Relaxed structures from a DFT study of gaseous TaO(OH)2; name: dihydroxooxotantalum

They can include metastable forms and fragments. An ion may have rearranged or come apart. Learned potentials proposed many of the starting structures.

The neutral form of TaO(OH)2 (2 H, 3 O and 1 Ta atoms, doublet), relaxed in ωB97X-D3(BJ):
6
pbc="F F F"
Ta 0.065 -0.306 0.082
O -0.309 -1.717 -0.83
O 1.616 0.678 -0.45
H 2.275 0.607 -1.14
O -1.36 0.463 1.098
H -2.288 0.276 1.239

The cation of TaO(OH)2 (2 H, 3 O and 1 Ta atoms, charge +1, singlet), relaxed in ωB97X-D3(BJ):
6
pbc="F F F"
Ta 0.25 -0.622 0.395
O -0.321 -1.604 -0.85
O 1.487 0.536 -0.328
H 1.87 0.818 -1.167
O -1.177 0.342 1.052
H -2.11 0.53 0.897

The anion of TaO(OH)2 (2 H, 3 O and 1 Ta atoms, charge -1, singlet), relaxed in ωB97X-D3(BJ):
6
pbc="F F F"
Ta -0.016 -0.094 -0.044
O -0.259 -1.679 -0.731
O 1.669 0.799 -0.507
H 2.298 0.362 -1.084
O -1.459 0.578 1.103
H -2.234 0.035 1.264
